Relaxed structures from a DFT study of Re on Si's site in Si3N4 (P63/m)

They can include metastable forms and reference structures, such as a clean host or a free molecule. Learned potentials proposed many of the starting structures, and made any amorphous part.

A periodic cell (N96ReSi71, charge -1), relaxed in HSE06:
168
Lattice="0 -13.173 0 11.4082 -6.5865 0 -3.8027 6.5865 11.6245" pbc="T T T"
N 8.639 -15.344 0.737
Si 5.393 -14.693 0.73
Si 10.058 -14.327 0.737
N 5.209 -12.968 0.727
N 1.401 -11.185 0.718
N 8.979 -11.233 0.73
Si -0.193 -10.5 0.723
Si 7.405 -10.459 0.727
N 0.024 -8.788 0.729
N 7.543 -8.798 0.721
Si 1.63 -8.107 0.724
Si 9.084 -8.131 0.719
Re 5.485 -7.626 0.724
N 3.987 -6.93 0.723
N 1.308 -6.388 0.724
N 9.016 -6.382 0.724
N 5.234 -4.564 0.726
Si 3.605 -3.92 0.724
N 1.016 -2.155 0.712
N 3.8 -2.196 0.723
Si 2.425 -1.138 0.713
N 10.402 -17.592 2.173
Si 7.827 -15.841 2.186
N 6.236 -15.139 2.183
N 10.009 -13.383 2.192
N 2.411 -13.349 2.159
Si 5.2 -12.012 2.178
Si 9.817 -11.656 2.176
Si 2.247 -11.611 2.168
N 6.599 -11.01 2.181
N 3.847 -10.935 2.173
Si 4.103 -9.199 2.224
N 2.436 -8.598 2.195
N 10.01 -8.557 2.161
Si 1.37 -5.437 2.17
Si 8.995 -5.443 2.17
Si 6.027 -5.033 2.223
N -0.001 -4.381 2.176
N 2.791 -4.424 2.174
N 7.624 -4.384 2.195
Si 0.187 -2.66 2.152
N 6.208 -6.758 2.35
N 8.628 -15.344 3.64
Si 5.389 -14.693 3.632
Si 10.036 -14.329 3.639
N 5.205 -12.967 3.632
N 1.389 -11.192 3.621
N 8.98 -11.215 3.632
Si -0.204 -10.501 3.625
Si 7.397 -10.506 3.63
N 0.003 -8.786 3.641
Si 1.603 -8.122 3.633
Si 9.194 -8.112 3.616
N 1.414 -6.39 3.628
N 9.02 -6.384 3.631
Si 3.583 -3.904 3.633
N 1.011 -2.163 3.597
N 3.792 -2.187 3.617
Si 2.415 -1.141 3.598
N 4.832 -8.762 3.749
N 7.615 -8.798 3.674
Si 6.245 -7.761 3.715
N 5.182 -4.567 3.664
Si 0.206 -2.676 5.044
N 2.386 -0.202 5.049
Si 5.183 -12.022 5.087
Si 2.209 -11.653 5.074
N 3.799 -10.987 5.108
N 6.589 -11.01 5.088
Si 4.003 -9.271 5.147
N 2.419 -8.566 5.106
N -1.405 -6.794 5.091
Si 1.38 -5.439 5.079
Si 8.986 -5.435 5.08
Si -1.591 -5.069 5.08
Si 6.015 -5.065 5.108
N 0.001 -4.395 5.066
N 2.782 -4.416 5.085
N 7.608 -4.39 5.09
Si 7.815 -2.674 5.087
N -1.377 -1.974 5.072
N 6.231 -1.965 5.084
N -1.016 2.172 5.078
N 6.208 -6.786 5.153
N 8.623 -15.35 6.539
N 5.213 -12.971 6.54
N 1.369 -11.199 6.523
N 8.979 -11.205 6.532
Si -0.215 -10.499 6.533
Si 7.392 -10.503 6.538
N -0.007 -8.784 6.549
Si 1.585 -8.109 6.549
Si 9.19 -8.111 6.524
Si -1.384 -7.742 6.542
N 1.406 -6.385 6.537
N 9.018 -6.383 6.534
Si 3.59 -3.915 6.54
N 1.018 -2.182 6.483
N 3.8 -2.199 6.511
Si 5.392 -1.523 6.538
Si 2.418 -1.158 6.488
N 4.817 -8.764 6.589
N 7.598 -8.787 6.55
Si 6.221 -7.743 6.582
N 5.178 -4.611 6.557
Si 0.201 -2.684 7.926
N 2.404 -0.201 7.918
Si 5.182 -12.022 7.994
N 3.801 -10.979 8.001
N 6.591 -11.007 7.994
Si 4.007 -9.263 8.026
N 2.422 -8.554 8.005
N -1.417 -6.79 7.989
N 6.202 -6.79 8.022
Si 1.381 -5.434 7.989
Si -1.593 -5.066 7.982
Si 6.016 -5.066 8.008
N -0.003 -4.4 7.964
N 2.788 -4.424 7.99
N 7.609 -4.393 7.994
Si 7.816 -2.675 7.993
N -1.383 -1.98 7.968
N 6.234 -1.972 7.986
Si -2.422 1.147 7.992
Si 2.209 1.519 7.97
N -1.024 2.176 7.987
N 1.031 -2.177 9.324
Si 7.402 -10.503 9.446
N 7.608 -8.788 9.445
Si -1.389 -7.727 9.448
N 1.401 -6.38 9.445
N -2.413 -4.608 9.438
Si 3.595 -3.919 9.448
N 3.815 -2.211 9.391
Si -2.2 -1.536 9.44
Si 5.395 -1.527 9.446
Si 2.444 -1.175 9.356
N -2.388 0.197 9.443
N 5.217 0.201 9.442
N 1.375 2.017 9.413
Si -0.221 2.684 9.44
N -2.792 4.424 9.446
N -0.013 -8.773 9.452
N 4.825 -8.758 9.465
Si 1.583 -8.105 9.454
Si 6.233 -7.743 9.465
N 5.18 -4.624 9.455
N 2.406 -0.173 10.722
Si 0.3 -2.613 10.848
Si 5.192 -12.03 10.902
N 3.82 -10.972 10.89
N 6.6 -11.007 10.898
Si 4.022 -9.255 10.914
N 2.432 -8.553 10.903
N -1.392 -6.763 10.89
N 6.206 -6.795 10.908
Si 1.397 -5.425 10.899
Si 6.015 -5.069 10.91
Si -1.556 -5.025 10.892
N 2.797 -4.424 10.896
N 7.605 -4.381 10.889
N 0.044 -4.349 10.899
Si 7.794 -2.66 10.896
N -1.367 -2.011 10.878
N 6.209 -1.97 10.901
Si -2.433 1.149 10.902
Si 2.224 1.553 10.855
N -1.013 2.163 10.899

A periodic cell (N96ReSi71, charge -2, net moment 1 μB), relaxed in HSE06:
168
Lattice="0 -13.173 0 11.4082 -6.5865 0 -3.8027 6.5865 11.6245" pbc="T T T"
N 8.655 -15.381 0.708
Si 10.033 -14.336 0.721
N 5.211 -12.959 0.744
N 1.377 -11.183 0.715
N 8.964 -11.203 0.723
Si -0.221 -10.517 0.726
Si 7.398 -10.459 0.716
N -0.014 -8.811 0.727
N 4.82 -8.748 0.722
N 7.614 -8.75 0.714
Si 1.571 -8.13 0.714
Si 9.212 -8.098 0.726
Si 6.222 -7.713 0.731
N 1.287 -6.443 0.684
N 9.018 -6.378 0.719
N 5.206 -4.584 0.7
Si 3.584 -3.967 0.706
N 1.008 -2.198 0.724
N 3.797 -2.219 0.736
Si 5.39 -14.699 0.751
Si 2.411 -1.178 0.751
N 2.717 -4.601 1.968
N 10.387 -17.61 2.176
Si 7.847 -15.866 2.168
N 6.325 -15.069 2.16
N 2.295 -13.355 2.16
N 9.96 -13.394 2.178
Si 5.221 -11.964 2.173
Si 9.778 -11.667 2.185
Si 2.204 -11.642 2.172
N 3.803 -10.969 2.179
N 6.58 -10.902 2.156
Si 4.009 -9.248 2.178
N 2.418 -8.56 2.172
N 10.05 -8.55 2.182
N 6.181 -6.763 2.176
Si 1.334 -5.475 2.163
Si 8.961 -5.432 2.174
Si 5.948 -5.009 2.222
N -0.052 -4.421 2.183
N 7.596 -4.393 2.162
Si 0.219 -2.726 2.18
N 8.65 -15.383 3.632
Si 5.597 -14.535 3.634
Si 10.028 -14.338 3.634
N 5.465 -12.812 3.635
N 1.381 -11.176 3.629
N 8.93 -11.221 3.636
Si -0.22 -10.512 3.627
Si 7.375 -10.46 3.637
N -0.011 -8.803 3.63
N 4.816 -8.745 3.631
N 7.604 -8.749 3.634
Si 1.576 -8.116 3.632
Si 9.203 -8.099 3.63
Si 6.213 -7.702 3.63
N 1.319 -6.422 3.633
N 9.006 -6.379 3.627
N 5.149 -4.507 3.629
Re 3.179 -3.481 3.628
N 1.079 -2.277 3.633
N 4 -1.723 3.634
Si 2.46 -1.115 3.632
Si 5.947 -5.008 5.037
Si 5.221 -11.964 5.095
Si 2.205 -11.642 5.086
N 3.804 -10.97 5.081
N 6.581 -10.902 5.12
Si 4.009 -9.248 5.083
N 2.418 -8.559 5.092
N -1.448 -6.808 5.09
N 6.18 -6.762 5.083
Si 1.333 -5.475 5.103
Si 8.962 -5.432 5.081
Si -1.631 -5.081 5.087
N -0.054 -4.421 5.089
N 7.596 -4.392 5.097
Si 0.219 -2.726 5.086
Si 7.848 -2.693 5.096
N -1.359 -1.965 5.077
N 6.325 -1.896 5.107
N 2.294 -0.183 5.103
N -1.02 2.15 5.077
N 2.714 -4.597 5.289
N 5.214 -12.959 6.526
N 1.381 -11.181 6.541
Si -0.218 -10.518 6.527
N -0.012 -8.811 6.533
N 4.82 -8.749 6.538
Si 9.211 -8.097 6.532
Si -1.373 -7.751 6.547
Si 6.22 -7.711 6.528
N 9.017 -6.379 6.534
N 1.008 -2.198 6.542
N 3.797 -2.217 6.527
Si 5.391 -1.527 6.516
Si 2.41 -1.177 6.512
N 8.655 -15.381 6.556
N 8.961 -11.206 6.551
Si 7.397 -10.458 6.561
N 7.612 -8.749 6.554
Si 1.571 -8.128 6.552
N 1.287 -6.44 6.583
N 5.204 -4.582 6.559
Si 3.582 -3.965 6.552
Si 5.185 -12.021 7.984
N 3.807 -10.981 7.979
N 6.582 -10.987 8
Si 4.012 -9.262 7.987
N 2.426 -8.565 8.001
N -1.429 -6.801 8.001
N 6.191 -6.785 7.996
Si 1.376 -5.45 7.994
Si -1.594 -5.076 7.994
Si 6.019 -5.056 7.99
N -0.006 -4.4 8.005
N 2.789 -4.445 8.039
N 7.614 -4.392 8.006
Si 0.211 -2.688 7.991
Si 7.819 -2.678 7.993
N -1.375 -1.976 7.989
N 6.235 -1.964 7.983
N 2.391 -0.217 7.978
Si -2.423 1.149 7.989
Si 2.216 1.511 7.981
N -1.011 2.151 7.977
N -0.002 -8.793 9.438
N 4.819 -8.764 9.439
Si 6.22 -7.74 9.441
N -2.429 -4.624 9.448
N 1.016 -2.177 9.444
N 3.803 -2.201 9.443
Si -2.215 -1.524 9.44
Si 5.395 -1.528 9.436
Si 2.422 -1.158 9.436
N -2.406 0.194 9.432
N 5.213 0.199 9.435
N 1.39 1.971 9.429
Si -0.204 2.657 9.424
N -2.786 4.404 9.449
Si 7.395 -10.503 9.451
N 7.601 -8.787 9.45
Si 1.589 -8.112 9.456
Si -1.383 -7.751 9.455
N 1.399 -6.39 9.464
N 5.186 -4.61 9.454
Si 3.593 -3.922 9.456
N -1.009 2.138 10.844
Si 5.181 -12.024 10.889
N 3.812 -10.979 10.874
N 6.59 -11.018 10.894
Si 4.014 -9.263 10.895
N 2.431 -8.551 10.908
N -1.415 -6.805 10.909
N 6.175 -6.798 10.895
Si 1.382 -5.436 10.909
Si -1.59 -5.077 10.901
Si 6.014 -5.07 10.903
N 0 -4.394 10.903
N 2.779 -4.401 10.909
N 7.604 -4.4 10.897
Si 0.211 -2.677 10.898
Si 7.817 -2.688 10.899
N -1.378 -1.983 10.889
N 6.233 -1.971 10.893
N 2.394 -0.201 10.885
Si -2.425 1.137 10.9
Si 2.217 1.527 10.894

A periodic cell (N96ReSi71, charge -2, net moment 1 μB), relaxed in HSE06:
168
Lattice="0 -13.173 0 11.4082 -6.5865 0 -3.8027 6.5865 11.6245" pbc="T T T"
N 8.642 -15.317 0.738
Si 5.39 -14.699 0.731
Si 10.071 -14.324 0.735
N 5.201 -12.975 0.726
N 8.984 -11.252 0.728
N 1.398 -11.197 0.719
Si -0.193 -10.503 0.723
Si 7.407 -10.483 0.724
N 0.029 -8.791 0.728
N 7.553 -8.828 0.719
Si 1.646 -8.12 0.723
Si 9.078 -8.133 0.718
Re 5.453 -7.781 0.722
N 4.011 -6.975 0.721
N 1.317 -6.396 0.723
N 9.028 -6.384 0.724
N 5.244 -4.553 0.725
Si 3.622 -3.934 0.724
N 1.011 -2.161 0.711
N 3.797 -2.202 0.723
Si 2.422 -1.148 0.714
N 10.402 -17.591 2.174
Si 7.831 -15.827 2.183
N 6.239 -15.128 2.184
N 2.402 -13.361 2.16
N 10.023 -13.384 2.195
Si 5.193 -12.022 2.18
Si 9.822 -11.66 2.176
Si 2.244 -11.621 2.172
N 3.839 -10.96 2.195
N 6.603 -11.034 2.182
Si 4.115 -9.215 2.231
N 2.428 -8.618 2.203
N 10.007 -8.563 2.16
Si 1.377 -5.443 2.167
Si 8.984 -5.442 2.169
Si 6.05 -5.053 2.208
N 0.003 -4.386 2.175
N 2.794 -4.427 2.173
N 7.637 -4.358 2.189
Si 0.184 -2.663 2.151
N 6.289 -6.72 2.338
N 8.627 -15.332 3.643
Si 5.388 -14.698 3.633
Si 10.04 -14.329 3.642
N 5.203 -12.975 3.638
N 1.383 -11.202 3.626
N 8.98 -11.215 3.63
Si -0.205 -10.505 3.625
Si 7.392 -10.5 3.626
N 0.002 -8.79 3.648
Si 1.604 -8.13 3.631
Si 9.184 -8.112 3.612
N 1.416 -6.395 3.627
N 9.041 -6.381 3.633
Si 3.595 -3.912 3.628
N 1.009 -2.167 3.595
N 3.791 -2.192 3.618
Si 2.414 -1.147 3.601
N 7.606 -8.794 3.669
Si 6.232 -7.734 3.671
N 5.192 -4.56 3.656
N 4.829 -8.76 3.766
Si 0.202 -2.678 5.04
Si 5.181 -12.024 5.088
Si 2.209 -11.656 5.079
N 3.799 -10.988 5.116
N 6.589 -11.015 5.086
N 2.414 -8.572 5.11
N -1.402 -6.793 5.094
N 6.205 -6.786 5.146
Si 1.382 -5.442 5.075
Si 8.99 -5.436 5.079
Si -1.592 -5.068 5.078
Si 6.016 -5.069 5.095
N 0.001 -4.397 5.062
N 2.786 -4.421 5.081
N 7.611 -4.39 5.089
Si 7.815 -2.675 5.085
N -1.383 -1.979 5.068
N 6.231 -1.968 5.086
N 2.387 -0.206 5.052
N -1.016 2.175 5.083
Si 4.004 -9.269 5.152
N 8.621 -15.349 6.539
N 5.215 -12.974 6.541
N 1.371 -11.201 6.528
N 8.977 -11.207 6.53
Si -0.212 -10.501 6.537
Si 7.39 -10.502 6.535
N 7.595 -8.787 6.545
Si 1.584 -8.111 6.55
Si 9.186 -8.113 6.519
Si -1.384 -7.743 6.543
N 1.406 -6.386 6.534
N 9.022 -6.385 6.534
Si 3.592 -3.918 6.536
N 1.015 -2.183 6.473
N 3.798 -2.202 6.51
Si 5.39 -1.526 6.539
Si 2.415 -1.159 6.497
N -0.008 -8.784 6.553
N 4.815 -8.764 6.596
Si 6.217 -7.742 6.568
N 5.182 -4.61 6.551
Si 0.202 -2.681 7.919
N 2.401 -0.203 7.922
Si 5.184 -12.024 7.996
N 3.804 -10.98 8.005
N 6.59 -11.004 7.99
Si 4.007 -9.265 8.03
N 2.421 -8.557 8.005
N -1.418 -6.792 7.99
N 6.206 -6.789 8.014
Si 1.379 -5.435 7.987
Si -1.593 -5.067 7.982
Si 6.016 -5.067 8.002
N -0.004 -4.401 7.954
N 2.79 -4.43 7.986
N 7.611 -4.395 7.991
Si 7.813 -2.677 7.992
N -1.388 -1.986 7.961
N 6.23 -1.977 7.987
Si -2.419 1.144 7.992
Si 2.21 1.513 7.982
N -1.021 2.173 7.99
N 1.028 -2.176 9.305
Si 7.399 -10.506 9.446
N 7.606 -8.791 9.436
Si -1.39 -7.732 9.448
N 1.398 -6.387 9.438
N -2.42 -4.617 9.436
Si 3.592 -3.914 9.447
N 3.806 -2.209 9.392
Si -2.2 -1.544 9.439
Si 5.386 -1.527 9.447
Si 2.431 -1.149 9.397
N -2.385 0.192 9.442
N 5.239 0.203 9.439
N 1.385 2.022 9.421
Si -0.21 2.676 9.445
N -2.794 4.421 9.444
N -0.014 -8.777 9.452
N 4.823 -8.745 9.464
Si 1.583 -8.11 9.454
Si 6.237 -7.743 9.458
N 5.181 -4.624 9.45
N 2.488 -0.135 10.73
Si 0.312 -2.629 10.84
Si 5.181 -12.029 10.903
N 6.599 -11.006 10.898
N 3.833 -10.946 10.897
Si 4.027 -9.242 10.918
N 2.434 -8.542 10.903
N -1.402 -6.774 10.891
N 6.221 -6.796 10.902
Si 1.39 -5.435 10.896
Si 6.02 -5.073 10.904
Si -1.559 -5.034 10.89
N 0.036 -4.373 10.877
N 2.801 -4.448 10.891
N 7.61 -4.386 10.886
Si 7.791 -2.663 10.895
N -1.375 -2.032 10.868
N 6.207 -1.976 10.899
Si -2.425 1.144 10.902
Si 2.247 1.532 10.868
N -1.01 2.161 10.899

A periodic cell (N96ReSi71, charge -3), relaxed in HSE06:
168
Lattice="0 -13.173 0 11.4082 -6.5865 0 -3.8027 6.5865 11.6245" pbc="T T T"
N 8.678 -15.293 0.742
Si 5.391 -14.696 0.735
Si 10.143 -14.321 0.735
N 5.201 -12.976 0.728
N 1.409 -11.206 0.721
N 8.987 -11.249 0.726
Si -0.158 -10.456 0.724
Si 7.4 -10.494 0.723
N 0.117 -8.755 0.728
N 7.529 -8.839 0.717
Si 1.84 -8.06 0.722
Si 9.051 -8.127 0.715
Re 5.382 -7.898 0.722
N 3.805 -7.332 0.723
N 1.325 -6.365 0.722
N 9.031 -6.376 0.723
N 5.233 -4.557 0.726
Si 3.625 -3.928 0.725
N 1.008 -2.151 0.707
N 3.797 -2.197 0.726
Si 2.422 -1.139 0.715
N 9.995 -8.558 2.15
Si 0.176 -2.651 2.143
N 10.41 -17.568 2.166
Si 7.849 -15.808 2.178
N 6.247 -15.119 2.184
N 2.405 -13.358 2.163
N 10.045 -13.375 2.199
Si 5.194 -12.028 2.186
Si 9.823 -11.655 2.176
Si 2.253 -11.611 2.178
N 6.614 -11.055 2.185
N 3.848 -10.974 2.225
Si 1.375 -5.432 2.17
Si 8.988 -5.423 2.162
Si 6.061 -5.054 2.194
N 0.002 -4.373 2.175
N 2.798 -4.423 2.176
N 7.646 -4.333 2.182
Si 4.153 -9.22 2.272
N 2.427 -8.687 2.262
N 6.297 -6.695 2.313
N 8.627 -15.312 3.648
Si 5.392 -14.699 3.636
Si 10.047 -14.32 3.644
N 5.207 -12.979 3.647
N 1.378 -11.213 3.635
N 8.981 -11.209 3.63
Si -0.203 -10.501 3.625
Si 7.39 -10.491 3.624
Si 1.604 -8.142 3.642
Si 9.173 -8.102 3.601
Si 6.212 -7.72 3.627
N 1.419 -6.396 3.627
N 9.053 -6.368 3.627
Si 3.604 -3.91 3.627
N 1.005 -2.156 3.584
N 3.793 -2.19 3.62
Si 2.417 -1.142 3.602
N -0.003 -8.787 3.67
N 7.598 -8.784 3.654
N 5.202 -4.546 3.65
N 4.84 -8.769 3.818
Si 0.198 -2.671 5.024
Si 5.181 -12.022 5.091
Si 2.209 -11.657 5.085
N 3.797 -10.989 5.135
N 6.592 -11.016 5.086
N 2.409 -8.573 5.131
N -1.399 -6.786 5.099
N 6.204 -6.781 5.132
Si 1.385 -5.441 5.073
Si 8.992 -5.429 5.074
Si -1.591 -5.061 5.077
Si 6.02 -5.068 5.085
N 0.003 -4.393 5.055
N 2.79 -4.421 5.08
N 7.615 -4.383 5.086
Si 7.817 -2.669 5.084
N -1.388 -1.975 5.052
N 6.231 -1.967 5.092
N 2.391 -0.206 5.057
N -1.015 2.181 5.086
Si 4.001 -9.268 5.178
N 8.62 -15.341 6.541
N 5.218 -12.971 6.546
N 1.372 -11.202 6.535
N 8.975 -11.203 6.529
Si -0.209 -10.499 6.54
Si 7.388 -10.496 6.533
N 7.591 -8.782 6.53
Si 9.181 -8.109 6.504
Si -1.383 -7.739 6.545
N 1.406 -6.383 6.535
N 9.022 -6.379 6.528
N 5.187 -4.604 6.545
Si 3.595 -3.916 6.536
N 1.013 -2.178 6.451
N 3.797 -2.2 6.514
Si 5.388 -1.523 6.543
Si 2.414 -1.155 6.508
N -0.009 -8.782 6.564
N 4.813 -8.757 6.617
Si 1.583 -8.108 6.562
Si 6.214 -7.734 6.555
N -0.006 -4.4 7.938
Si 0.197 -2.679 7.891
N -1.394 -1.986 7.937
N 2.403 -0.201 7.932
Si 5.186 -12.019 8
N 3.807 -10.975 8.015
N 6.591 -10.999 7.989
Si 4.008 -9.259 8.046
N 2.42 -8.557 8.014
N -1.417 -6.791 7.991
N 6.21 -6.781 8.006
Si 1.379 -5.431 7.988
Si -1.595 -5.065 7.981
Si 6.019 -5.061 7.997
N 2.794 -4.431 7.984
N 7.615 -4.389 7.989
Si 7.811 -2.671 7.994
N 6.227 -1.973 7.992
Si -2.416 1.145 7.992
Si 2.214 1.511 7.993
N -1.019 2.176 7.993
N 1.04 -2.185 9.251
Si 7.4 -10.501 9.447
N 7.6 -8.788 9.413
N 1.401 -6.39 9.433
N -2.426 -4.626 9.431
N 5.184 -4.618 9.446
Si 3.593 -3.906 9.447
N 3.801 -2.199 9.401
Si -2.201 -1.556 9.425
Si 2.413 -1.137 9.438
N -2.381 0.191 9.439
N 5.252 0.215 9.445
N 1.393 2.034 9.427
Si -0.201 2.678 9.447
N -2.798 4.431 9.444
N -0.013 -8.774 9.457
N 4.824 -8.726 9.471
Si 1.586 -8.11 9.462
Si -1.388 -7.728 9.452
Si 6.243 -7.733 9.452
Si 5.377 -1.517 9.451
N 0.045 -4.387 10.849
Si 0.35 -2.632 10.798
N -1.376 -2.099 10.806
N 2.496 -0.111 10.753
Si 5.185 -12.011 10.909
N 6.607 -10.983 10.907
N 3.842 -10.922 10.907
Si 4.044 -9.223 10.932
N 2.442 -8.533 10.912
N -1.401 -6.771 10.891
N 6.243 -6.787 10.897
Si 1.392 -5.44 10.894
Si 6.022 -5.069 10.901
Si -1.55 -5.023 10.888
N 2.814 -4.47 10.885
N 7.609 -4.373 10.881
Si 7.783 -2.651 10.894
N 6.195 -1.972 10.903
Si -2.427 1.154 10.897
Si 2.258 1.529 10.882
N -1.007 2.165 10.898

A periodic cell (N96ReSi71, charge -4, net moment 3 μB), relaxed in HSE06:
168
Lattice="0 -13.173 0 11.4082 -6.5865 0 -3.8027 6.5865 11.6245" pbc="T T T"
N 8.628 -15.283 0.741
Si 5.32 -14.715 0.731
Si 10.129 -14.349 0.738
N 5.291 -12.943 0.726
N 1.42 -11.18 0.721
N 8.956 -11.205 0.727
Si 7.358 -10.46 0.722
Si -0.145 -10.411 0.728
N 0.043 -8.762 0.731
N 7.495 -8.779 0.719
Si 9.06 -8.101 0.718
Re 5.536 -7.888 0.713
Si 2.295 -7.756 0.721
N 3.824 -6.848 0.719
N 9.026 -6.366 0.725
N 1.287 -6.319 0.722
Si 3.665 -5.115 0.725
N 5.315 -4.633 0.724
N 0.976 -2.119 0.708
N 3.794 -2.11 0.724
Si 2.467 -1.164 0.713
Si 0.169 -2.632 2.132
N 10.439 -17.598 2.175
Si 7.828 -15.803 2.175
N 6.237 -15.133 2.184
N 10.012 -13.361 2.195
N 2.363 -13.341 2.169
Si 5.204 -12.026 2.176
Si 2.25 -11.611 2.169
Si 9.791 -11.649 2.174
N 3.853 -10.967 2.215
N 6.61 -11.018 2.201
Si 4.176 -9.225 2.24
N 2.507 -8.584 2.245
N 9.976 -8.552 2.155
Si 1.306 -5.426 2.202
Si 9.024 -5.416 2.169
Si 6.107 -5.069 2.208
N 2.823 -4.594 2.186
N -0.035 -4.351 2.182
N 7.673 -4.347 2.196
N 6.247 -6.734 2.357
N 8.632 -15.319 3.645
Si 5.377 -14.715 3.614
Si 10.049 -14.318 3.633
N 5.208 -12.982 3.64
N 1.398 -11.174 3.636
N 8.973 -11.205 3.642
Si -0.195 -10.499 3.626
Si 7.39 -10.488 3.641
Si 1.602 -8.136 3.615
Si 9.18 -8.098 3.617
N 1.332 -6.41 3.643
N 9.047 -6.37 3.633
N 5.225 -4.545 3.645
Si 3.612 -3.933 3.568
N 0.999 -2.166 3.583
N 3.777 -2.207 3.626
Si 2.414 -1.144 3.578
N 0.001 -8.789 3.665
N 7.611 -8.784 3.681
Si 6.227 -7.732 3.689
N 4.872 -8.797 3.803
Si 0.201 -2.677 5.027
N 2.382 -0.206 5.042
Si 5.182 -12.029 5.085
Si 2.211 -11.654 5.078
N 3.801 -10.992 5.133
N 6.592 -11.019 5.098
N 2.419 -8.563 5.111
N -1.411 -6.79 5.1
Si 1.38 -5.447 5.075
Si 8.997 -5.426 5.079
Si -1.592 -5.067 5.082
Si 6.023 -5.06 5.088
N 0.001 -4.394 5.065
N 2.796 -4.438 5.051
N 7.619 -4.383 5.092
Si 7.816 -2.665 5.078
N -1.382 -1.972 5.066
N 6.228 -1.969 5.084
N -1.006 2.175 5.093
Si 4.005 -9.272 5.162
N 6.206 -6.777 5.16
N 8.62 -15.346 6.541
N 5.217 -12.975 6.544
N 1.375 -11.197 6.532
N 8.981 -11.201 6.534
Si 7.393 -10.5 6.543
N 7.596 -8.784 6.544
Si 9.189 -8.109 6.523
Si -1.384 -7.741 6.547
N 1.405 -6.388 6.536
N 9.022 -6.381 6.529
N 5.185 -4.602 6.543
Si 3.589 -3.922 6.509
N 1.015 -2.184 6.459
N 3.795 -2.203 6.506
Si 5.388 -1.528 6.533
Si 2.413 -1.157 6.483
Si -0.211 -10.502 6.557
N -0.009 -8.784 6.558
N 4.813 -8.761 6.609
Si 1.586 -8.113 6.552
Si 6.214 -7.739 6.578
N -0.001 -4.405 7.941
Si 0.203 -2.686 7.908
N 2.403 -0.197 7.904
Si 5.189 -12.017 7.996
N 3.811 -10.974 8.006
N 6.598 -11.006 7.996
Si 4.006 -9.255 8.046
N 2.416 -8.559 8.01
N -1.423 -6.794 7.994
N 6.197 -6.784 8.018
Si 1.381 -5.441 7.991
Si -1.59 -5.067 7.989
Si 6.015 -5.063 7.996
N 2.793 -4.435 7.966
N 7.611 -4.39 7.982
Si 7.813 -2.674 7.994
N -1.382 -1.975 7.96
N 6.23 -1.971 7.985
Si -2.42 1.143 7.992
Si 2.216 1.521 7.986
N -1.01 2.159 8.015
N 1.07 -2.213 9.268
N -0.029 -8.792 9.445
N 7.605 -8.79 9.423
N 1.403 -6.394 9.437
N -2.404 -4.59 9.43
N 5.174 -4.613 9.436
Si 3.589 -3.902 9.425
N 3.811 -2.198 9.377
Si 5.381 -1.514 9.44
Si 2.426 -1.149 9.376
N -2.467 0.179 9.423
N 5.244 0.213 9.441
N 1.417 2.037 9.429
N -2.806 4.423 9.448
Si 7.409 -10.5 9.457
N 4.827 -8.733 9.471
Si 1.571 -8.127 9.474
Si -1.391 -7.73 9.467
Si 6.244 -7.731 9.474
Si -2.203 -1.549 9.456
Si -0.193 2.655 9.502
N 2.445 -0.147 10.707
Si 0.369 -2.64 10.83
N -1.298 -2.001 10.824
Si 5.222 -12.004 10.906
N 6.637 -11.013 10.905
N 3.87 -10.935 10.892
Si 4.023 -9.217 10.933
N 2.432 -8.548 10.905
N -1.441 -6.756 10.879
N 6.21 -6.773 10.908
Si 1.402 -5.439 10.901
Si 5.99 -5.061 10.905
Si -1.553 -5.025 10.898
N 0.05 -4.381 10.859
N 2.808 -4.431 10.867
N 7.573 -4.351 10.874
Si 7.775 -2.631 10.907
N 6.174 -1.966 10.903
Si -2.495 1.161 10.866
Si 2.303 1.519 10.865
N -0.979 1.993 10.885
